Relaxed structures: I-42d AgAlTe2(101) on P63/mmc MnTe(11-20)

2 cells of AgAlTe2(101) on 2 of MnTe(11-20), with [010] along [0001]; the film is strained by +4.8% and +3.7% in the plane and −4.0% along its normal. The learned potential PET-MAD placed the film on the substrate, for up to three pairs of terminations. DFT then relaxed up to 6 Å on each side of the interface, with the rest of the substrate held and the rest of the film rigid, and the same atoms of each slab alone.

The interface (16 Ag, 16 Al, 44 Mn and 76 Te atoms), relaxed in r2SCAN+rVV10:
152
Lattice="6.5714 0 0 0 14.2466 0 0 0 57.6" pbc="T T F"
Te 1.641 2.148 6.979
Te 4.928 4.98 6.977
Te 1.641 9.272 6.979
Te 4.928 12.103 6.977
Mn 3.283 0.002 7.736
Mn 6.571 0.001 7.732
Mn 3.283 7.125 7.736
Mn 6.571 7.124 7.732
Mn 6.564 3.568 9.144
Mn 6.564 10.691 9.144
Mn 3.28 3.561 9.151
Mn 3.28 10.684 9.151
Te 4.93 1.294 9.576
Te 1.642 5.833 9.578
Te 4.93 8.417 9.576
Te 1.642 12.957 9.578
Te 1.643 2.373 11.52
Te 4.929 4.749 11.518
Te 1.643 9.496 11.52
Te 4.929 11.872 11.518
Mn 3.283 0.001 11.69
Mn 6.57 0.001 11.692
Mn 3.283 7.125 11.69
Mn 6.57 7.125 11.692
Te 4.928 1.187 13.723
Mn 0 3.562 13.723
Mn 3.286 3.562 13.723
Te 1.643 5.936 13.723
Te 4.928 8.31 13.723
Mn 0 10.685 13.723
Mn 3.286 10.685 13.723
Te 1.643 13.059 13.723
Mn 0 0 15.779
Mn 3.286 0 15.779
Te 1.643 2.374 15.779
Te 4.928 4.749 15.779
Mn 0 7.123 15.779
Mn 3.286 7.123 15.779
Te 1.643 9.498 15.779
Te 4.928 11.872 15.779
Te 4.928 1.187 17.836
Mn 0 3.562 17.836
Mn 3.286 3.562 17.836
Te 1.643 5.936 17.836
Te 4.928 8.31 17.836
Mn 0 10.685 17.836
Mn 3.286 10.685 17.836
Te 1.643 13.059 17.836
Mn 0 0 19.892
Mn 3.286 0 19.892
Te 1.643 2.374 19.892
Te 4.928 4.749 19.892
Mn 0 7.123 19.892
Mn 3.286 7.123 19.892
Te 1.643 9.498 19.892
Te 4.928 11.872 19.892
Te 4.928 1.187 21.948
Mn 0 3.562 21.948
Mn 3.286 3.562 21.948
Te 1.643 5.936 21.948
Te 4.928 8.31 21.948
Mn 0 10.685 21.948
Mn 3.286 10.685 21.948
Te 1.643 13.059 21.948
Mn 3.275 7.123 24.027
Mn 3.299 14.243 24.014
Mn 6.567 14.24 23.985
Te 1.667 2.373 24.056
Te 4.947 4.758 24.079
Mn 0.001 7.121 24.053
Te 1.615 9.497 24.123
Te 4.911 11.849 24.055
Te 5.034 1.209 26.08
Te 1.564 12.992 26.076
Mn 3.308 3.519 26.21
Te 1.681 5.936 26.179
Te 4.853 8.356 26.175
Mn 3.297 10.758 26.234
Mn 0.068 3.57 26.285
Mn 6.51 10.667 26.365
Mn 3.262 0.025 27.829
Mn 6.436 7.021 28.04
Mn 0.094 0.008 28.112
Mn 3.335 7.115 28.202
Te 1.806 2.323 28.293
Te 4.958 4.681 28.288
Te 4.815 12.03 28.298
Te 1.466 9.311 28.52
Ag 2.674 11.273 30.239
Ag 6.325 5.504 30.637
Te 1.341 13.714 30.589
Te 4.619 7.657 30.688
Ag 0.325 9.649 31.116
Ag 2.818 1.777 31.232
Te 1.717 4.343 32.045
Te 4.847 11.392 32.145
Al 3.277 6.501 32.636
Al 6.395 13.468 32.695
Te 4.987 1.472 33.128
Te 1.692 8.56 33.315
Al 6.502 3.571 33.913
Al 3.148 10.677 34.012
Te 4.87 5.601 34.564
Te 1.544 12.746 34.598
Ag 3.108 0.687 35.272
Ag 6.394 7.81 35.272
Te 1.438 2.854 35.986
Te 4.723 9.978 35.986
Ag 3.107 5.024 36.7
Ag 6.392 12.147 36.7
Te 4.858 0.168 37.413
Te 1.572 7.292 37.413
Al 6.46 2.232 38.03
Al 3.174 9.356 38.03
Te 5.025 4.402 38.676
Te 1.739 11.525 38.676
Al 6.457 6.57 39.329
Al 3.171 13.694 39.329
Te 1.577 1.516 39.946
Te 4.862 8.639 39.946
Ag 3.108 3.782 40.656
Ag 6.394 10.905 40.656
Te 1.438 5.949 41.37
Te 4.723 13.073 41.37
Ag 6.392 0.996 42.084
Ag 3.107 8.119 42.084
Te 4.858 3.263 42.797
Te 1.572 10.387 42.797
Al 6.46 5.327 43.413
Al 3.174 12.451 43.413
Te 1.739 0.374 44.059
Te 5.025 7.497 44.059
Al 3.171 2.542 44.712
Al 6.457 9.665 44.712
Te 1.577 4.611 45.329
Te 4.862 11.734 45.329
Ag 3.139 6.823 46.102
Ag 6.424 13.946 46.102
Te 4.704 1.852 46.733
Te 1.418 8.975 46.733
Ag 6.533 3.849 47.528
Ag 3.247 10.973 47.528
Te 4.972 6.152 48.132
Te 1.686 13.275 48.132
Al 3.192 1.216 48.803
Al 6.478 8.339 48.803
Al 2.748 5.63 49.342
Al 6.034 12.753 49.342
Te 1.721 3.263 49.659
Te 5.007 10.387 49.659
Te 4.875 0.392 50.605
Te 1.589 7.516 50.605

The strained slab of I-42d AgAlTe2(101) alone (16 Ag, 16 Al and 32 Te atoms), relaxed in r2SCAN+rVV10:
64
Lattice="6.5714 0 0 0 14.2466 0 0 0 33.6" pbc="T T F"
Te 1.006 0.024 6.671
Te 4.292 7.147 6.671
Ag 6.347 5.688 7.401
Ag 3.062 12.81 7.402
Ag 2.775 1.441 8.194
Ag 6.061 8.564 8.194
Te 1.724 4.209 8.407
Te 5.01 11.332 8.407
Al 3.264 6.38 8.905
Al 6.55 13.503 8.905
Te 5.077 1.393 9.663
Te 1.792 8.516 9.663
Al 6.501 3.58 10.271
Al 3.215 10.704 10.271
Te 4.866 5.6 10.895
Te 1.581 12.723 10.895
Ag 3.115 0.69 11.597
Ag 6.401 7.814 11.597
Te 1.445 2.858 12.311
Te 4.731 9.981 12.311
Ag 3.114 5.027 13.025
Ag 6.4 12.151 13.025
Te 4.865 0.172 13.738
Te 1.579 7.295 13.738
Al 6.467 2.236 14.354
Al 3.182 9.359 14.354
Te 5.032 4.405 15.001
Te 1.746 11.528 15.001
Al 6.464 6.574 15.653
Al 3.179 13.697 15.653
Te 1.584 1.519 16.27
Te 4.87 8.643 16.27
Ag 3.115 3.786 16.98
Ag 6.401 10.909 16.98
Te 1.445 5.953 17.695
Te 4.731 13.076 17.695
Ag 6.4 0.999 18.408
Ag 3.114 8.122 18.408
Te 4.865 3.267 19.122
Te 1.579 10.39 19.122
Al 6.467 5.331 19.738
Al 3.182 12.454 19.738
Te 1.746 0.377 20.384
Te 5.032 7.5 20.384
Al 3.179 2.545 21.037
Al 6.464 9.669 21.037
Te 1.584 4.614 21.654
Te 4.87 11.738 21.654
Ag 3.146 6.826 22.426
Ag 6.432 13.95 22.426
Te 4.711 1.855 23.058
Te 1.426 8.979 23.058
Ag 6.54 3.853 23.853
Ag 3.254 10.976 23.853
Te 4.979 6.155 24.457
Te 1.694 13.279 24.457
Al 3.2 1.219 25.128
Al 6.486 8.342 25.128
Al 2.756 5.633 25.666
Al 6.041 12.757 25.666
Te 1.728 3.267 25.983
Te 5.014 10.39 25.983
Te 4.882 0.396 26.93
Te 1.596 7.519 26.93

The interface (16 Ag, 16 Al, 44 Mn and 76 Te atoms), relaxed in r2SCAN+rVV10:
152
Lattice="6.5714 0 0 0 14.2466 0 0 0 57.6" pbc="T T F"
Te 1.641 2.148 7.037
Te 4.928 4.98 7.034
Te 1.641 9.272 7.037
Te 4.928 12.103 7.034
Mn 3.283 0.002 7.793
Mn 6.571 0.001 7.789
Mn 3.283 7.125 7.793
Mn 6.571 7.124 7.789
Mn 3.28 3.561 9.208
Mn 6.564 3.568 9.201
Mn 3.28 10.684 9.208
Mn 6.564 10.691 9.201
Te 4.93 1.294 9.633
Te 1.642 5.833 9.635
Te 4.93 8.417 9.633
Te 1.642 12.957 9.635
Te 1.643 2.373 11.577
Te 4.929 4.749 11.575
Te 1.643 9.496 11.577
Te 4.929 11.872 11.575
Mn 3.283 0.001 11.746
Mn 6.57 0.001 11.749
Mn 3.283 7.125 11.746
Mn 6.57 7.125 11.749
Te 4.928 1.187 13.78
Mn 0 3.562 13.78
Mn 3.286 3.562 13.78
Te 1.643 5.936 13.78
Te 4.928 8.31 13.78
Mn 0 10.685 13.78
Mn 3.286 10.685 13.78
Te 1.643 13.059 13.78
Mn 0 0 15.836
Mn 3.286 0 15.836
Te 1.643 2.374 15.836
Te 4.928 4.749 15.836
Mn 0 7.123 15.836
Mn 3.286 7.123 15.836
Te 1.643 9.498 15.836
Te 4.928 11.872 15.836
Te 4.928 1.187 17.893
Mn 0 3.562 17.893
Mn 3.286 3.562 17.893
Te 1.643 5.936 17.893
Te 4.928 8.31 17.893
Mn 0 10.685 17.893
Mn 3.286 10.685 17.893
Te 1.643 13.059 17.893
Mn 0 0 19.949
Mn 3.286 0 19.949
Te 1.643 2.374 19.949
Te 4.928 4.749 19.949
Mn 0 7.123 19.949
Mn 3.286 7.123 19.949
Te 1.643 9.498 19.949
Te 4.928 11.872 19.949
Te 4.928 1.187 22.005
Mn 0 3.562 22.005
Mn 3.286 3.562 22.005
Te 1.643 5.936 22.005
Te 4.928 8.31 22.005
Mn 0 10.685 22.005
Mn 3.286 10.685 22.005
Te 1.643 13.059 22.005
Mn 3.296 0.007 24.107
Te 4.937 4.756 24.07
Mn 3.262 7.126 24.055
Mn 6.563 7.138 24.061
Te 1.639 9.514 24.085
Mn 0.015 14.244 24.098
Te 1.648 2.381 24.155
Te 4.93 11.88 24.154
Te 4.848 8.339 26.118
Te 4.985 1.191 26.204
Mn 3.347 3.682 26.183
Te 1.576 5.922 26.157
Mn 6.562 10.627 26.197
Mn 6.476 3.642 26.331
Te 1.734 13.043 26.286
Mn 3.149 10.571 26.38
Mn 0.105 0.127 28.122
Mn 6.468 7.03 28.107
Mn 3.21 7.261 28.059
Te 1.97 2.364 28.305
Te 4.775 4.854 28.274
Te 1.349 9.424 28.291
Mn 3.422 14.15 28.311
Te 5.095 11.885 28.363
Te 5.921 1.428 30.416
Te 3.828 8.213 30.646
Al 1.261 3.278 30.737
Al 4.662 10.755 30.762
Te 0.223 5.769 31.103
Te 2.976 12.878 31.27
Al 1.605 7.844 32.074
Al 4.343 0.643 32.29
Te 6.535 10.005 32.573
Te 2.957 2.876 32.726
Ag 4.811 5.112 33.214
Ag 1.335 12.262 33.476
Te 6.101 0.038 34.151
Te 2.982 7.144 34.207
Ag 4.741 9.347 34.699
Ag 1.274 2.147 34.866
Te 6.322 4.387 35.55
Te 3.036 11.511 35.55
Al 1.353 6.451 36.166
Al 4.639 13.574 36.166
Te 3.203 1.497 36.812
Te 6.489 8.621 36.812
Al 4.636 3.666 37.465
Al 1.35 10.789 37.465
Te 3.041 5.735 38.082
Te 6.327 12.858 38.082
Ag 1.286 0.878 38.792
Ag 4.572 8.001 38.792
Te 6.188 3.045 39.506
Te 2.902 10.168 39.506
Ag 1.285 5.215 40.22
Ag 4.571 12.338 40.22
Te 3.036 0.359 40.933
Te 6.322 7.482 40.933
Al 4.639 2.423 41.55
Al 1.353 9.546 41.55
Te 3.203 4.593 42.196
Te 6.489 11.716 42.196
Al 4.636 6.761 42.849
Al 1.35 13.884 42.849
Te 6.327 1.707 43.466
Te 3.041 8.83 43.466
Ag 1.286 3.973 44.176
Ag 4.572 11.096 44.176
Te 6.188 6.14 44.89
Te 2.902 13.264 44.89
Ag 4.571 1.186 45.604
Ag 1.285 8.31 45.604
Te 3.035 3.398 46.309
Te 6.321 10.522 46.309
Al 4.667 5.414 46.925
Al 1.382 12.537 46.925
Te 6.532 0.475 47.534
Te 3.246 7.598 47.534
Al 1.426 2.615 48.291
Al 4.712 9.739 48.291
Te 6.471 4.802 48.786
Te 3.185 11.925 48.786
Ag 4.208 0.43 48.996
Ag 0.922 7.553 48.996
Ag 4.479 3.335 49.734
Ag 1.193 10.458 49.734
Te 2.453 1.868 50.535
Te 5.738 8.992 50.535

The strained slab of I-42d AgAlTe2(101) alone (16 Ag, 16 Al and 32 Te atoms), relaxed in r2SCAN+rVV10:
64
Lattice="6.5714 0 0 0 14.2466 0 0 0 33.6" pbc="T T F"
Te 6.339 1.469 6.666
Te 3.054 8.592 6.666
Te 6.473 5.716 7.621
Te 3.187 12.839 7.621
Al 0.932 3.353 7.931
Al 4.218 10.476 7.931
Al 4.659 0.645 8.469
Al 1.374 7.769 8.469
Te 3.154 2.834 9.144
Te 6.439 9.957 9.144
Ag 4.702 5.145 9.748
Ag 1.416 12.268 9.749
Te 6.164 0.018 10.547
Te 2.878 7.141 10.547
Ag 1.311 2.172 11.171
Ag 4.597 9.296 11.171
Te 6.314 4.378 11.949
Te 3.029 11.501 11.949
Al 1.345 6.442 12.565
Al 4.631 13.565 12.565
Te 3.196 1.488 13.211
Te 6.481 8.611 13.211
Al 4.628 3.656 13.864
Al 1.342 10.78 13.864
Te 3.033 5.725 14.481
Te 6.319 12.849 14.481
Ag 1.279 0.868 15.191
Ag 4.564 7.992 15.191
Te 6.18 3.036 15.906
Te 2.894 10.159 15.906
Ag 1.278 5.205 16.619
Ag 4.563 12.329 16.619
Te 3.029 0.35 17.332
Te 6.314 7.473 17.332
Al 4.631 2.414 17.949
Al 1.345 9.537 17.949
Te 3.196 4.583 18.595
Te 6.481 11.706 18.595
Al 4.628 6.752 19.248
Al 1.342 13.875 19.248
Te 6.319 1.697 19.865
Te 3.033 8.821 19.865
Ag 1.279 3.963 20.575
Ag 4.564 11.087 20.575
Te 6.18 6.131 21.289
Te 2.894 13.254 21.289
Ag 4.563 1.177 22.003
Ag 1.278 8.3 22.003
Te 3.027 3.389 22.709
Te 6.313 10.512 22.709
Al 4.66 5.404 23.324
Al 1.374 12.528 23.324
Te 6.524 0.466 23.933
Te 3.239 7.589 23.933
Al 1.418 2.606 24.69
Al 4.704 9.729 24.69
Te 6.463 4.793 25.186
Te 3.178 11.916 25.186
Ag 4.2 0.42 25.395
Ag 0.914 7.543 25.395
Ag 4.471 3.326 26.133
Ag 1.185 10.449 26.133
Te 2.445 1.859 26.934
Te 5.73 8.982 26.934
